Relaxed surfaces of Ta3AlC2 (P63/mmc)

Miller indices refer to the conventional cell with roughly a = 3.1 Å, c = 19.1 Å. A slab's termination, or an adsorbate's site, needn't be the most stable one. Unless it was free, the lattice is the bulk crystal's, which may come from another functional.

A (0001) slab (2 Al, 4 C and 6 Ta atoms), relaxed in r2SCAN with the first 6 atoms held:
12
Lattice="3.0879 0 0 -1.5439 2.6742 0 0 0 31.8664" pbc="T T F"
Al 0 0 6.2
Ta 0 1.783 8.417
C 1.544 0.891 9.681
Ta 0 0 10.997
C 0 1.783 12.306
Ta 1.544 0.891 13.572
Al 0 0 15.807
Ta 1.544 0.891 18.016
C 0 1.783 19.271
Ta 0 0 20.605
C 1.544 0.891 21.917
Ta 0 1.783 23.111

A (0001) slab with CO added as an adsorbate (8 Al, 17 C, 1 O and 24 Ta atoms), relaxed in r2SCAN with the first 24 atoms held:
50
Lattice="6.1757 0 0 -3.0879 5.3483 0 0 0 31.8664" pbc="T T F"
Al 0 0 6.2
Al 3.088 0 6.2
Al -1.544 2.674 6.2
Al 1.544 2.674 6.2
Ta 0 1.783 8.417
Ta 3.088 1.783 8.417
Ta -1.544 4.457 8.417
Ta 1.544 4.457 8.417
C 1.544 0.891 9.681
C 4.632 0.891 9.681
C 0 3.566 9.681
C 3.088 3.566 9.681
Ta 0 0 10.997
Ta 3.088 0 10.997
Ta -1.544 2.674 10.997
Ta 1.544 2.674 10.997
C 0 1.783 12.306
C 3.088 1.783 12.306
C -1.544 4.457 12.306
C 1.544 4.457 12.306
Ta 1.544 0.891 13.572
Ta 4.632 0.891 13.572
Ta 0 3.566 13.572
Ta 3.088 3.566 13.572
Al -1.536 2.668 15.805
Al 1.555 2.668 15.803
Al -3.077 5.342 15.805
Al 0.009 5.344 15.805
Ta 1.56 0.88 18.027
Ta 4.65 0.881 18.021
Ta 0.015 3.557 18.021
Ta 3.106 3.557 18.027
C 0.021 1.766 19.286
C 3.119 1.765 19.287
C -1.52 4.443 19.288
C 1.569 4.448 19.286
Ta -1.503 2.659 20.602
Ta 1.57 2.659 20.561
Ta -3.06 5.332 20.625
Ta 0.034 5.32 20.602
C 1.563 0.882 21.912
C 0.033 3.547 21.893
C 3.106 3.553 21.912
C 4.657 0.877 21.953
Ta 3.093 1.78 23.101
Ta 0.036 1.797 23.184
Ta 1.55 4.419 23.184
Ta -1.586 4.481 23.211
C -2.912 5.247 24.503
O 5.261 0.528 24.866

A (0001) slab with CO added as an adsorbate (8 Al, 17 C, 1 O and 24 Ta atoms), relaxed in r2SCAN with the first 24 atoms held:
50
Lattice="6.1757 0 0 -3.0879 5.3483 0 0 0 31.8664" pbc="T T F"
Al 0 0 6.2
Al 3.088 0 6.2
Al -1.544 2.674 6.2
Al 1.544 2.674 6.2
Ta 0 1.783 8.417
Ta 3.088 1.783 8.417
Ta -1.544 4.457 8.417
Ta 1.544 4.457 8.417
C 1.544 0.891 9.681
C 4.632 0.891 9.681
C 0 3.566 9.681
C 3.088 3.566 9.681
Ta 0 0 10.997
Ta 3.088 0 10.997
Ta -1.544 2.674 10.997
Ta 1.544 2.674 10.997
C 0 1.783 12.306
C 3.088 1.783 12.306
C -1.544 4.457 12.306
C 1.544 4.457 12.306
Ta 1.544 0.891 13.572
Ta 4.632 0.891 13.572
Ta 0 3.566 13.572
Ta 3.088 3.566 13.572
Al 0 0.001 15.806
Al -1.542 2.677 15.806
Al 1.542 2.677 15.806
Al 0 5.347 15.806
Ta 1.542 0.894 18.018
Ta 4.634 0.894 18.018
Ta 0 3.564 18.025
Ta 3.088 3.57 18.02
C 0 1.783 19.282
C 3.088 1.789 19.28
C -1.547 4.458 19.284
C 1.547 4.458 19.284
Ta 3.088 0.002 20.575
Ta 1.548 2.674 20.615
Ta 4.628 2.674 20.615
Ta 3.088 5.346 20.63
C 1.573 0.893 21.912
C 4.603 0.893 21.912
C 0 3.586 21.873
C 3.088 3.559 21.958
Ta 3.088 1.759 23.112
Ta 0 1.813 23.168
Ta -1.523 4.469 23.165
Ta 1.523 4.469 23.165
C 0 3.245 24.583
O 0 4.434 25.02
